Relaxed structures from a DFT study of these cases:
- an O vacancy near the interface of amorphous SiO2 on amorphous InGaZnO4 (model 2)
- an O vacancy with added H near the interface of amorphous SiO2 on amorphous InGaZnO4 (model 2)

They can include metastable forms and reference structures, such as a clean host or a free molecule. Learned potentials proposed many of the starting structures, and made any amorphous part.

A periodic cell (Ga20HIn20O149Si35Zn20, charge +1), relaxed in r2SCAN:
245
Lattice="11 0 0 0 11 0 0 0 26.7144" pbc="T T T"
O 6.968 1.425 0.129
In 8.383 5.768 0.089
In 0.004 9.034 0.082
O 3.521 9.089 0.135
Zn 9.003 1.145 0.244
O 7.238 3.929 0.489
Zn 10.699 3.515 0.63
O 6.701 6.911 0.723
O 6.809 9.488 0.921
Zn 5.904 0.179 1.043
O 9.746 10.539 0.995
Ga 2.538 10.54 1.117
Zn 2.677 7.59 1.253
O 9.732 7.797 1.286
O 3.962 6.261 1.691
O 4.221 0.051 1.816
O 9.51 2.397 1.779
Zn 2.324 2.564 1.753
O 1.448 9.183 1.819
O 0.988 4.082 2.026
O 9.054 5.316 2.086
O 1.607 0.857 2.162
In 8.5 9.22 2.278
Zn 10.701 6.542 2.353
Zn 10.547 0.733 2.461
In 7.873 3.433 2.578
In 5.725 6.667 2.595
O 1.482 6.839 2.94
O 3.532 3.346 2.954
In 2.841 5.261 3.197
O 6.582 1.987 3.34
O 7.47 7.636 3.459
Ga 4.548 10.262 3.486
O 8.93 10.817 3.543
O 6.74 5.063 3.643
Ga 1.616 8.591 3.65
O 3.52 8.755 3.718
In 0.057 3.623 3.825
Ga 8.484 5.971 3.842
O 6.353 10.187 3.764
Zn 4.801 2.399 4.017
Zn 1.902 0.833 4.282
O 0.148 1.645 4.255
Ga 7.347 0.669 4.429
O 9.127 4.065 4.402
O 4.436 6.265 4.421
O 10.068 6.718 4.417
O 3.844 0.634 4.501
O 0.901 10.017 4.625
O 1.54 4.648 5.089
Zn 6.875 8.68 5.122
Zn 10.072 0.096 5.161
Ga 5.721 5.145 5.338
Ga 3.709 7.719 5.463
O 1.781 7.782 5.55
O 8.615 1.347 5.646
O 4.557 3.646 5.593
O 5.02 9.018 5.971
Ga 2.76 3.618 6.142
In 0.242 6.339 6.125
O 6.644 6.736 6.136
O 8.303 9.567 6.103
O 6.163 0.969 6.238
O 2.348 1.801 6.29
In 9.017 3.249 6.414
O 7.028 4.229 6.422
In 4.289 0.081 6.52
Ga 1.076 9.484 6.471
O 10.97 10.973 6.943
O 3.969 6.67 7.034
O 9.542 5.316 7.129
Zn 7.849 0.386 7.286
Zn 6.141 2.686 7.275
Ga 7.722 5.797 7.339
O 2.679 9.885 7.268
Ga 0.878 1.487 7.424
O 10.872 3.021 7.416
O 10.859 8.316 7.449
Zn 5.553 7.753 7.496
Ga 9.038 8.832 7.581
O 2.806 4.106 7.906
O 8.04 2.268 8.133
O 1.065 6.095 8.187
Ga 2.971 5.943 8.368
O 8.189 7.406 8.383
O 4.408 0.62 8.594
Zn 10.978 4.514 8.653
O 8.367 10.127 8.787
Zn 3.334 2.497 8.877
O 5.408 3.057 9.02
O 1.653 1.435 9.099
O 7.195 5.235 9.089
O 5.404 8.736 9.066
Ga 0.66 7.809 9.228
In 3.523 9.716 9.177
O 2.574 7.738 9.555
Ga 8.607 2.699 9.806
O 4.169 5.744 9.817
Ga 8.714 6.169 9.832
Ga 5.655 4.639 9.936
O 0.518 9.569 10.039
Zn 9.853 10.564 9.99
O 9.952 1.497 10.193
O 9.501 4.379 10.159
O 10.329 7.068 10.248
In 7.044 8.94 10.283
In 5.279 1.329 10.426
Ga 0.686 1.987 10.536
O 3.692 2.626 10.861
O 1.047 3.796 10.872
O 7.369 2.158 11.106
Ga 3.697 7.085 11.12
O 3.487 10.599 11.067
O 7.886 7.116 11.205
O 6.11 10.616 11.317
O 8.754 9.734 11.513
Ga 2.75 3.907 11.668
O 5.916 4.736 11.778
In 1.566 10.111 11.761
Zn 10.591 4.66 11.926
O 5.303 7.851 11.866
O 0.892 1.091 12.121
O 2.982 5.687 12.23
In 9.664 7.941 12.252
O 2.71 8.273 12.288
In 7.691 0.405 12.396
Zn 6.934 3.378 12.685
In 4.42 9.645 12.728
In 6.686 6.415 12.789
O 10.767 6.287 12.867
Zn 1.461 7.038 13.144
O 0.293 9.06 13.324
O 6.252 1.79 13.483
O 2.632 3.422 13.451
O 10.354 3.418 13.623
O 8.06 4.674 13.648
O 2.413 10.511 13.833
In 1.006 2.089 13.905
O 8.17 7.561 13.865
O 8.869 0.558 13.992
In 3.498 5.107 14.241
O 5.556 10.445 14.221
O 5.281 6.27 14.44
Si 1.124 9.848 14.513
Si 9.21 4.035 14.625
Si 5.637 0.966 14.742
O 2.164 6.5 15.042
O 0.147 0.047 15.069
O 4.201 1.593 15.181
Si 9.52 10.861 15.243
Si 8.157 8.03 15.406
O 8.448 2.918 15.536
O 9.103 9.33 15.515
Si 5.296 7.279 15.745
O 3.994 8.239 15.708
O 1.683 2.469 15.762
O 9.911 4.98 15.777
O 6.589 8.213 15.811
O 1.414 8.899 15.791
O 6.594 1.115 16.062
Si 3.227 2.457 16.103
Si 2.484 7.727 16.06
O 3.919 4.035 16.158
O 9.132 0.6 16.642
Si 7.99 1.761 16.551
O 8.695 7.074 16.583
O 5.143 6.261 17.001
Si 9.44 5.757 17.117
Si 4.72 4.768 17.43
O 3.295 1.981 17.642
O 2.443 7.355 17.625
O 6.016 3.921 17.795
O 8.437 4.895 18.04
O 7.933 2.294 18.078
O 10.615 6.253 18.132
O 0.784 0.895 18.364
H 9.325 9.974 18.414
Si 7.436 3.749 18.556
Si 2.16 1.775 18.747
O 3.74 4.811 18.692
Si 2.258 7.708 19.199
O 9.882 9.919 19.213
O 1.544 3.155 19.301
O 2.628 9.274 19.452
Si 10.904 0.309 19.569
Si 0.177 6.633 19.612
O 2.993 0.918 19.846
O 3.345 6.946 20.122
O 7.305 3.8 20.159
Si 3.841 5.421 20.196
O 9.848 1.256 20.322
O 10.081 7.595 20.435
O 0.405 5.243 20.459
Si 2.516 10.517 20.484
O 0.91 10.684 20.649
Si 1.4 3.968 20.695
O 5.342 5.423 20.719
Si 9.378 8.988 20.741
O 7.788 9.008 20.99
O 2.856 4.539 21.123
Si 6.489 4.498 21.375
O 7.741 0.532 21.831
Si 9.35 0.692 21.786
O 0.96 2.857 21.781
O 9.879 10.098 21.805
O 3.196 10.355 21.905
O 7.423 5.478 22.218
Si 7.245 10.009 22.229
O 5.774 3.353 22.253
O 5.664 9.84 22.288
O 9.986 1.605 22.932
Si 4.39 10.587 22.963
O 4.838 1.113 23.222
Si 0.447 2.296 23.204
O 8.821 7.449 23.33
O 9.676 5.038 23.392
Si 8.302 5.902 23.505
Si 5.244 2.634 23.582
O 7.898 9.777 23.689
O 1.329 1.208 24.029
O 3.886 3.316 24.184
O 0.504 3.516 24.235
O 0.971 6.039 24.29
O 3.893 9.936 24.339
Si 8.887 8.68 24.398
Si 10.809 4.932 24.519
O 6.407 2.775 24.715
O 3.243 7.371 24.808
O 10.331 9.167 24.837
O 7.583 5.656 24.896
Si 2.086 6.399 25.41
O 5.596 8.381 25.445
Si 4.008 8.695 25.371
Si 1.175 1.272 25.669
Si 3.439 3.517 25.727
O 8.155 8.204 25.779
O 2.771 4.974 25.918
O 10.24 4.929 26.054
O 10.75 1.844 26.178
O 2.343 2.374 26.259
Si 6.352 2.881 26.346
O 1.52 10.818 26.271
O 1.325 7.171 26.604
Si 6.739 8.272 26.555
O 4.749 3.162 26.655

A periodic cell (Ga20HIn20O149Si35Zn20, net moment 1 μB), relaxed in r2SCAN:
245
Lattice="11 0 0 0 11 0 0 0 26.7144" pbc="T T T"
O 6.986 1.456 0.137
In 8.414 5.78 0.107
O 3.518 9.04 0.139
In 10.998 9.021 0.08
Zn 9.025 1.154 0.24
Zn 10.729 3.508 0.629
O 7.248 3.96 0.563
O 6.735 6.914 0.763
O 6.787 9.488 0.905
Zn 5.899 0.186 0.982
O 9.743 10.538 0.996
Ga 2.551 10.503 1.122
Zn 2.662 7.545 1.233
O 9.727 7.798 1.299
Zn 2.357 2.536 1.742
O 3.962 6.232 1.69
O 4.235 0.035 1.799
O 9.534 2.399 1.794
O 1.445 9.157 1.819
O 1.022 4.06 2.025
O 9.09 5.32 2.108
O 1.627 0.833 2.172
In 8.48 9.227 2.268
Zn 10.705 6.558 2.372
Zn 10.562 0.72 2.456
In 7.895 3.431 2.602
In 5.722 6.656 2.596
O 1.489 6.824 2.947
O 3.541 3.322 2.968
In 2.84 5.237 3.192
O 6.598 1.992 3.363
O 7.468 7.639 3.465
Ga 4.564 10.258 3.474
O 8.934 10.815 3.543
O 6.751 5.066 3.65
Ga 1.627 8.58 3.648
O 3.531 8.752 3.714
In 0.058 3.607 3.806
Ga 8.489 5.983 3.845
O 6.364 10.183 3.765
Zn 4.816 2.39 4.032
Zn 1.912 0.823 4.276
O 0.155 1.634 4.254
Ga 7.357 0.662 4.435
O 9.142 4.068 4.413
O 4.433 6.256 4.42
O 10.063 6.739 4.435
O 3.856 0.623 4.497
O 0.91 10.008 4.621
O 1.536 4.641 5.081
Zn 6.879 8.677 5.124
Zn 10.076 0.092 5.157
Ga 5.723 5.143 5.335
Ga 3.713 7.715 5.46
O 4.559 3.644 5.601
O 1.785 7.776 5.551
O 8.622 1.345 5.654
O 5.022 9.015 5.971
Ga 2.757 3.617 6.135
In 0.238 6.335 6.13
O 6.637 6.735 6.129
O 8.301 9.574 6.102
O 6.164 0.968 6.238
O 2.352 1.8 6.283
In 9.022 3.249 6.42
O 7.031 4.227 6.412
In 4.293 0.075 6.52
Ga 1.079 9.481 6.467
O 10.975 10.973 6.935
O 3.966 6.675 7.036
O 9.54 5.312 7.127
Zn 7.844 0.394 7.293
Zn 6.132 2.692 7.271
Ga 7.722 5.797 7.327
O 2.679 9.887 7.266
Ga 0.878 1.488 7.415
O 10.877 3.025 7.421
O 10.857 8.324 7.448
Zn 5.557 7.751 7.499
Ga 9.037 8.843 7.582
O 2.787 4.117 7.894
O 8.024 2.279 8.132
O 1.052 6.103 8.19
Ga 2.952 5.954 8.361
O 8.187 7.407 8.357
O 4.403 0.626 8.592
Zn 10.986 4.51 8.677
O 8.357 10.132 8.787
Zn 3.32 2.511 8.87
O 5.377 3.071 9.003
O 1.648 1.439 9.092
O 7.164 5.254 9.072
O 5.4 8.748 9.058
Ga 0.642 7.825 9.234
In 3.52 9.724 9.18
O 2.553 7.763 9.556
Ga 8.577 2.716 9.809
O 4.131 5.76 9.816
Ga 8.688 6.186 9.82
Ga 5.622 4.655 9.915
O 0.484 9.585 10.042
Zn 9.82 10.587 10.014
O 9.469 4.398 10.149
O 9.934 1.521 10.171
O 10.307 7.078 10.242
In 7.018 8.966 10.299
In 5.245 1.345 10.436
Ga 0.668 2.009 10.514
O 1.02 3.83 10.824
O 3.662 2.653 10.855
O 7.326 2.171 11.091
Ga 3.667 7.099 11.132
O 3.478 10.611 11.065
O 7.858 7.141 11.182
O 6.084 10.634 11.323
O 8.722 9.756 11.523
Ga 2.715 3.935 11.661
O 5.865 4.759 11.746
In 1.549 10.137 11.748
Zn 10.563 4.698 11.907
O 5.274 7.876 11.867
O 0.881 1.12 12.096
O 2.95 5.709 12.237
In 9.639 7.962 12.25
O 2.683 8.291 12.288
In 7.641 0.428 12.42
Zn 6.872 3.401 12.657
In 6.662 6.43 12.77
In 4.38 9.657 12.762
O 10.759 6.318 12.858
Zn 1.431 7.092 13.196
O 0.281 9.076 13.323
O 2.546 3.454 13.436
O 6.176 1.827 13.465
O 8.04 4.753 13.496
O 10.298 3.478 13.591
O 8.977 0.763 13.85
O 8.147 7.603 13.837
O 2.405 10.532 13.8
In 0.914 2.122 13.885
O 5.552 10.484 14.218
In 3.424 5.123 14.261
O 5.265 6.227 14.415
Si 9.119 4.104 14.546
Si 1.111 9.889 14.498
Si 5.584 1.01 14.746
O 0.135 0.095 15.02
O 2.147 6.554 15.106
Si 9.493 0.029 15.159
O 4.137 1.613 15.18
O 8.914 9.548 15.346
O 8.226 3.045 15.396
Si 8.163 8.133 15.365
O 4.032 8.267 15.587
O 1.597 2.466 15.737
O 9.777 5.017 15.731
Si 5.287 7.246 15.711
O 6.606 8.129 15.835
O 1.437 8.968 15.777
O 6.553 1.171 16.052
Si 3.133 2.448 16.108
Si 2.529 7.823 16.066
O 3.783 4.044 16.158
O 9.15 0.846 16.506
Si 7.93 1.901 16.493
O 8.925 7.287 16.499
O 5.049 6.243 16.961
Si 9.292 5.825 17.05
Si 4.542 4.791 17.445
O 3.196 1.97 17.636
O 2.609 7.607 17.656
O 8.017 5.143 17.782
O 5.761 3.873 17.889
O 7.9 2.503 17.993
O 10.411 5.987 18.203
O 0.856 0.691 18.378
Si 7.266 3.898 18.488
O 3.528 4.941 18.665
Si 2.057 1.762 18.753
O 1.363 3.143 19.22
Si 2.606 8.173 19.198
O 10.009 9.667 19.273
O 3.385 9.602 19.466
Si 0.008 10.942 19.557
H 1.127 6.848 19.732
Si 10.788 6.258 19.756
O 2.952 1.183 19.973
O 7.258 4.009 20.095
O 3.436 7.114 20.119
Si 3.644 5.522 20.183
O 10.087 1.041 20.341
O 9.836 7.349 20.502
Si 2.752 10.682 20.516
O 10.894 4.848 20.573
Si 9.413 8.909 20.627
O 1.16 10.406 20.58
Si 1.19 3.86 20.661
O 5.101 5.293 20.798
O 2.498 4.755 21.02
O 7.815 8.972 20.969
Si 6.391 4.522 21.374
O 7.871 0.475 21.798
Si 9.496 0.519 21.766
O 1.072 2.704 21.781
O 9.952 9.915 21.837
O 3.312 10.633 22.001
O 5.846 3.266 22.24
Si 7.321 9.973 22.186
O 7.265 5.516 22.278
O 5.728 9.852 22.292
O 10.076 1.452 22.942
Si 4.519 10.617 23.043
Si 0.494 2.202 23.192
O 9.565 4.965 23.413
O 8.814 7.394 23.38
O 5.062 1.074 23.468
Si 8.221 5.883 23.536
Si 5.356 2.644 23.632
O 7.915 9.749 23.687
O 1.411 1.189 24.072
O 3.959 3.307 24.187
O 0.461 3.467 24.177
O 0.91 5.991 24.282
Si 8.898 8.66 24.39
O 3.95 9.892 24.359
Si 10.75 4.869 24.485
O 6.502 2.912 24.759
O 3.191 7.349 24.795
O 10.346 9.134 24.846
O 7.535 5.667 24.953
Si 2.038 6.362 25.386
Si 4.004 8.64 25.371
O 5.58 8.274 25.465
Si 1.217 1.255 25.691
Si 3.47 3.509 25.716
O 8.165 8.215 25.795
O 2.757 4.947 25.886
O 10.221 4.873 26.041
O 10.795 1.832 26.206
O 2.39 2.356 26.276
O 1.536 10.795 26.292
Si 6.384 2.932 26.381
O 1.296 7.123 26.604
Si 6.743 8.25 26.554
O 4.773 3.183 26.669

A periodic cell (Ga20HIn20O149Si35Zn20, charge +3), relaxed in r2SCAN:
245
Lattice="11 0 0 0 11 0 0 0 26.7144" pbc="T T T"
In 0.007 8.99 0.046
O 3.489 8.999 0.048
O 6.996 1.425 0.105
Zn 9.04 1.116 0.239
In 8.489 5.775 0.16
O 7.292 3.938 0.533
Zn 10.745 3.467 0.635
O 6.808 6.912 0.755
O 6.748 9.463 0.902
Zn 5.92 0.193 1.03
O 9.752 10.482 0.963
Ga 2.555 10.466 1.116
Zn 2.65 7.507 1.2
O 9.706 7.713 1.201
O 3.987 6.238 1.68
O 9.535 2.354 1.764
Zn 2.343 2.501 1.831
O 1.449 9.11 1.785
O 4.233 10.977 1.784
O 1.022 4.032 2.027
O 9.131 5.273 2.131
O 1.618 0.785 2.16
In 8.481 9.189 2.235
Zn 10.711 6.556 2.377
Zn 10.564 0.691 2.461
In 7.919 3.412 2.6
In 5.751 6.651 2.585
O 1.502 6.809 2.927
O 3.56 3.323 2.989
In 2.871 5.242 3.197
O 6.606 1.963 3.314
O 7.498 7.624 3.454
Ga 4.569 10.239 3.478
O 8.955 10.787 3.508
Ga 1.638 8.565 3.64
O 6.772 5.057 3.652
O 3.533 8.737 3.711
In 0.084 3.612 3.835
O 6.375 10.17 3.751
Ga 8.509 5.961 3.862
Zn 4.845 2.381 4.042
O 0.167 1.629 4.247
Zn 1.917 0.804 4.285
Ga 7.383 0.646 4.393
O 9.156 4.062 4.425
O 4.457 6.257 4.426
O 10.087 6.731 4.429
O 3.866 0.619 4.483
O 0.913 9.995 4.61
Zn 10.078 0.083 5.15
O 1.562 4.651 5.085
Zn 6.895 8.67 5.116
Ga 5.749 5.156 5.341
Ga 3.726 7.714 5.462
O 8.622 1.35 5.621
O 4.599 3.638 5.614
O 1.799 7.773 5.55
O 5.03 9.024 5.961
Ga 2.787 3.608 6.113
In 0.26 6.349 6.136
O 8.328 9.577 6.074
O 6.16 0.99 6.242
O 6.656 6.768 6.15
O 2.361 1.798 6.262
In 9.016 3.26 6.417
O 7.046 4.264 6.442
In 4.301 0.084 6.513
Ga 1.098 9.489 6.46
O 10.987 10.981 6.929
O 3.979 6.691 7.062
O 9.55 5.357 7.163
Zn 7.841 0.418 7.257
Zn 6.115 2.719 7.267
O 2.694 9.895 7.267
Ga 0.883 1.51 7.389
O 10.873 3.047 7.413
Ga 7.726 5.833 7.357
Zn 5.548 7.796 7.506
O 10.887 8.336 7.467
Ga 9.075 8.864 7.55
O 2.802 4.098 7.877
O 8.021 2.304 8.118
O 1.09 6.137 8.228
Ga 2.973 5.91 8.352
O 8.2 7.474 8.411
O 4.402 0.657 8.603
Zn 10.983 4.549 8.652
O 8.415 10.183 8.745
Zn 3.334 2.512 8.874
O 5.41 3.089 9.037
O 1.647 1.466 9.073
O 7.153 5.321 9.113
O 5.403 8.787 9.078
In 3.507 9.775 9.189
Ga 0.672 7.854 9.259
O 2.583 7.83 9.641
Ga 8.587 2.761 9.778
Ga 8.71 6.219 9.846
Ga 5.615 4.684 9.932
O 4.064 5.713 9.876
Zn 9.927 10.627 9.922
O 0.565 9.619 10.066
O 9.928 1.559 10.158
O 9.473 4.436 10.164
In 7.128 9.01 10.168
O 10.335 7.113 10.287
In 5.252 1.362 10.445
Ga 0.663 2.076 10.469
O 1.033 3.891 10.805
O 3.668 2.687 10.877
O 7.367 2.204 11.098
Ga 3.629 7.157 11.131
O 3.51 10.692 11.095
O 7.874 7.185 11.219
O 6.162 10.634 11.304
O 8.81 9.805 11.457
Ga 2.73 4.019 11.616
O 5.849 4.787 11.793
In 1.58 10.219 11.812
Zn 10.598 4.724 11.914
O 5.254 7.833 11.852
O 0.838 1.171 12.034
O 2.863 5.814 12.248
In 7.787 0.474 12.318
In 9.63 7.998 12.251
O 2.712 8.433 12.428
In 4.575 9.688 12.61
Zn 6.835 3.397 12.653
In 6.641 6.457 12.766
O 10.73 6.334 12.926
Zn 1.391 7.183 13.124
O 0.199 9.138 13.348
O 6.222 1.773 13.423
O 2.56 3.545 13.42
O 10.32 3.31 13.539
O 8.024 4.646 13.634
In 1.108 2.037 13.873
O 8.083 7.61 13.896
O 2.039 10.907 13.973
O 8.348 0.147 14.205
In 3.374 5.221 14.238
O 5.328 10.495 14.308
Si 9.168 3.901 14.514
O 5.167 6.388 14.461
Si 0.854 10.015 14.57
Si 5.531 1.037 14.691
O 4.099 1.763 15.009
O 10.791 0.086 15.183
O 2.094 6.588 15.197
Si 9.22 10.742 15.445
O 8.412 2.823 15.474
Si 8.054 7.991 15.453
O 9.92 4.788 15.72
Si 5.152 7.447 15.71
O 3.883 8.455 15.698
O 1.637 2.59 15.785
O 1.279 9.037 15.805
O 9.082 9.168 15.808
O 6.51 8.262 15.884
Si 2.39 7.922 16.04
O 6.343 1.325 16.105
Si 3.193 2.517 16.068
O 3.916 4.088 16.21
O 8.492 6.817 16.52
Si 7.805 1.811 16.566
O 8.799 0.56 16.785
Si 9.534 5.711 16.924
O 4.825 6.508 17.009
Si 4.669 4.964 17.373
O 3.301 1.842 17.551
O 6.144 4.448 17.728
O 2.347 7.732 17.726
O 10.735 6.096 17.972
O 1.034 0.258 18.116
O 7.796 2.533 18.054
O 8.728 4.997 18.425
Si 2.085 1.482 18.526
Si 7.367 3.944 18.636
O 3.688 4.936 18.667
O 1.331 2.797 19.074
Si 2.729 8.332 19.107
O 10.138 9.219 19.104
Si 0.237 10.398 19.239
Si 10.053 5.655 19.394
O 3.974 9.309 19.444
O 2.912 0.863 19.806
O 1.668 9.461 19.87
O 7.045 4.08 20.188
O 10.769 4.506 20.234
Si 3.538 5.324 20.191
O 2.854 7.011 20.22
O 10.761 0.482 20.318
O 9.718 6.933 20.301
Si 3.146 10.414 20.353
Si 1.083 3.553 20.481
Si 9.446 8.536 20.496
O 2.32 4.565 20.847
O 7.878 8.743 20.849
O 4.902 5.452 20.978
H 2.678 7.263 21.148
O 8.268 0.207 21.372
Si 6.236 4.609 21.509
Si 9.867 0.067 21.642
O 1.046 2.517 21.683
O 10.214 9.425 21.653
O 3.377 10.396 21.897
Si 7.466 9.898 21.98
O 5.861 9.954 22.079
O 5.671 3.32 22.262
O 7.154 5.586 22.348
O 10.306 1.012 22.843
Si 4.629 10.549 22.972
Si 0.541 2.03 23.154
O 5.007 1.059 23.333
O 9.528 5.018 23.341
O 8.763 7.43 23.326
O 8.067 9.817 23.478
Si 8.199 5.927 23.575
Si 5.278 2.617 23.666
O 0.252 3.342 23.986
O 1.556 1.204 24.093
O 3.89 3.241 24.232
O 0.946 5.831 24.218
O 4.088 9.757 24.23
Si 8.918 8.697 24.34
Si 10.707 4.785 24.42
O 6.466 2.867 24.734
O 3.156 7.298 24.688
O 10.389 9.101 24.775
O 7.577 5.711 25.005
Si 2.027 6.302 25.347
Si 4.013 8.545 25.323
O 5.566 8.133 25.457
Si 1.256 1.239 25.717
O 8.117 8.375 25.71
Si 3.471 3.486 25.786
O 2.778 4.934 25.905
O 10.22 4.785 25.977
O 10.812 1.804 26.153
O 2.39 2.348 26.333
O 1.558 10.764 26.27
Si 6.409 2.909 26.382
O 1.284 7.093 26.534
Si 6.741 8.238 26.54
O 4.802 3.17 26.683

A periodic cell (Ga20HIn20O149Si35Zn20, charge +3), relaxed in r2SCAN:
245
Lattice="11 0 0 0 11 0 0 0 26.7144" pbc="T T T"
O 7.013 1.399 0.093
In 8.487 5.744 0.132
In 0.036 8.986 0.055
O 3.523 9.013 0.05
Zn 9.054 1.11 0.233
O 7.307 3.908 0.505
Zn 10.759 3.46 0.627
O 6.815 6.889 0.746
O 6.779 9.443 0.903
Zn 5.928 0.16 0.992
O 9.777 10.485 0.969
Ga 2.581 10.47 1.117
Zn 2.678 7.516 1.191
O 9.737 7.723 1.22
O 4.003 6.245 1.69
O 9.549 2.354 1.764
Zn 2.359 2.516 1.812
O 1.481 9.113 1.791
O 4.256 10.986 1.787
O 1.029 4.042 2.023
O 9.129 5.275 2.116
O 1.641 0.796 2.161
In 8.512 9.188 2.234
Zn 10.735 6.542 2.363
Zn 10.585 0.696 2.452
In 7.929 3.416 2.583
In 5.768 6.662 2.585
O 1.516 6.814 2.939
O 3.552 3.326 3.009
In 2.884 5.253 3.201
O 6.62 1.98 3.322
O 7.51 7.631 3.456
Ga 4.583 10.252 3.482
O 8.969 10.793 3.507
Ga 1.653 8.571 3.641
O 6.78 5.065 3.654
O 3.548 8.75 3.728
In 0.093 3.616 3.829
Ga 8.522 5.967 3.85
O 6.386 10.178 3.766
Zn 4.859 2.392 4.043
O 0.18 1.635 4.249
Zn 1.931 0.811 4.268
Ga 7.406 0.653 4.374
O 9.167 4.069 4.42
O 4.465 6.27 4.44
O 10.097 6.732 4.424
O 3.876 0.631 4.484
O 0.925 10.001 4.61
Zn 10.089 0.098 5.147
O 1.564 4.66 5.091
Zn 6.901 8.678 5.119
Ga 5.761 5.17 5.342
Ga 3.736 7.727 5.473
O 8.624 1.361 5.621
O 4.612 3.651 5.622
O 1.808 7.784 5.562
O 5.036 9.039 5.982
Ga 2.796 3.618 6.105
In 0.267 6.359 6.13
O 8.332 9.59 6.074
O 6.659 6.789 6.164
O 6.154 1.015 6.261
O 2.373 1.809 6.269
In 9.015 3.276 6.41
In 4.301 0.103 6.514
O 7.053 4.287 6.454
Ga 1.104 9.502 6.459
O 10.991 10.994 6.929
O 3.981 6.711 7.086
Zn 7.832 0.438 7.249
O 9.552 5.381 7.175
Zn 6.111 2.743 7.271
O 2.695 9.914 7.274
Ga 0.883 1.528 7.38
O 10.871 3.065 7.411
Ga 7.728 5.856 7.369
Zn 5.552 7.815 7.52
O 10.889 8.353 7.472
Ga 9.082 8.886 7.549
O 2.805 4.108 7.872
O 8.021 2.33 8.118
O 1.091 6.159 8.242
Ga 2.968 5.911 8.354
O 8.201 7.506 8.429
O 4.403 0.676 8.613
Zn 10.968 4.574 8.645
O 8.416 10.213 8.738
Zn 3.332 2.519 8.863
O 1.639 1.485 9.069
O 5.418 3.114 9.051
O 7.133 5.366 9.13
O 5.392 8.782 9.112
In 3.506 9.798 9.192
Ga 0.665 7.876 9.263
O 2.577 7.863 9.669
Ga 8.58 2.79 9.777
Ga 5.606 4.709 9.949
O 4.022 5.7 9.91
Ga 8.698 6.254 9.866
Zn 9.931 10.665 9.907
O 0.562 9.649 10.053
O 9.925 1.594 10.16
O 9.457 4.469 10.169
In 7.138 9.046 10.155
O 10.328 7.145 10.306
In 5.245 1.393 10.454
Ga 0.661 2.121 10.456
O 1.027 3.941 10.788
O 3.65 2.709 10.866
O 7.367 2.24 11.106
Ga 3.62 7.19 11.139
O 3.505 10.718 11.102
O 7.856 7.213 11.248
O 6.157 10.659 11.303
O 8.8 9.839 11.444
Ga 2.74 4.08 11.572
O 5.828 4.817 11.821
In 1.568 10.261 11.798
Zn 10.584 4.759 11.906
O 5.227 7.846 11.892
O 0.836 1.216 12.019
In 7.787 0.505 12.311
O 2.848 5.863 12.266
In 9.599 8.038 12.265
O 2.684 8.481 12.46
In 4.58 9.722 12.608
Zn 6.83 3.423 12.666
In 6.617 6.487 12.802
O 10.698 6.37 12.941
Zn 1.373 7.183 13.04
O 0.137 9.223 13.303
O 6.197 1.787 13.402
O 2.57 3.579 13.372
O 10.319 3.36 13.528
O 8.011 4.678 13.657
In 1.121 2.096 13.849
O 8.021 7.638 13.951
O 1.984 10.971 13.981
O 8.284 0.138 14.21
In 3.376 5.212 14.25
O 5.299 10.512 14.332
Si 9.172 3.935 14.518
O 5.113 6.424 14.542
Si 0.778 10.084 14.533
Si 5.504 1.067 14.68
O 4.064 1.789 14.963
O 10.723 0.121 15.196
O 2.064 6.596 15.176
O 8.435 2.838 15.469
Si 8.011 8.002 15.513
Si 9.156 10.764 15.46
O 9.94 4.816 15.73
O 1.213 9.063 15.738
O 1.639 2.688 15.753
Si 5.094 7.436 15.828
O 3.837 8.491 15.849
O 9.026 9.194 15.844
Si 2.328 7.966 15.931
O 6.472 8.212 16.013
O 6.307 1.406 16.088
Si 3.183 2.523 16.063
O 3.946 4.069 16.235
Si 7.777 1.858 16.563
O 8.535 6.848 16.566
O 8.729 0.581 16.795
Si 9.565 5.729 16.943
O 4.652 6.503 17.102
Si 4.696 4.926 17.424
O 3.27 1.748 17.489
O 6.269 4.595 17.605
O 1.998 7.686 17.708
H 1.183 7.079 17.802
O 7.779 2.584 18.045
O 10.819 6.139 17.978
O 1.032 0.174 18.125
O 8.832 5.006 18.423
Si 2.103 1.391 18.521
Si 7.386 4.014 18.606
O 3.86 4.693 18.77
O 1.367 2.708 19.079
O 10.147 9.158 19.13
Si 2.663 8.143 19.194
O 3.908 9.168 19.32
Si 0.253 10.333 19.274
Si 10.138 5.634 19.428
O 2.959 0.743 19.756
O 1.648 9.369 19.896
O 2.801 6.808 20.009
O 7.023 4.165 20.137
O 10.877 4.474 20.205
Si 3.544 5.343 20.217
O 10.778 0.432 20.335
O 9.776 6.892 20.334
Si 3.158 10.284 20.298
Si 1.174 3.484 20.488
Si 9.476 8.492 20.542
O 2.424 4.425 20.88
O 7.908 8.685 20.883
O 4.908 5.518 21.027
O 8.288 0.16 21.383
Si 6.224 4.66 21.496
Si 9.885 0.034 21.666
O 1.048 2.443 21.679
O 10.239 9.393 21.686
O 3.426 10.296 21.835
Si 7.491 9.854 22
O 5.892 9.909 22.09
O 5.709 3.341 22.243
O 7.204 5.593 22.321
O 10.307 0.989 22.866
Si 4.639 10.521 22.935
O 4.995 1.053 23.239
Si 0.554 2 23.16
O 9.553 4.98 23.336
O 8.831 7.4 23.343
O 8.088 9.78 23.5
Si 5.287 2.6 23.618
Si 8.232 5.904 23.56
O 0.298 3.327 23.983
O 1.567 1.172 24.098
O 3.905 3.216 24.212
O 0.96 5.826 24.233
O 4.1 9.78 24.229
Si 10.735 4.766 24.414
Si 8.955 8.67 24.354
O 6.468 2.813 24.708
O 3.182 7.301 24.714
O 10.414 9.105 24.794
O 7.583 5.682 24.98
Si 2.052 6.298 25.347
Si 4.034 8.559 25.316
O 5.594 8.157 25.448
Si 1.271 1.228 25.718
O 8.154 8.325 25.722
Si 3.49 3.473 25.763
O 2.806 4.924 25.896
O 10.23 4.766 25.969
O 10.826 1.795 26.155
O 2.404 2.342 26.328
O 1.571 10.757 26.284
Si 6.42 2.878 26.353
O 1.308 7.08 26.546
Si 6.765 8.22 26.535
O 4.818 3.15 26.666
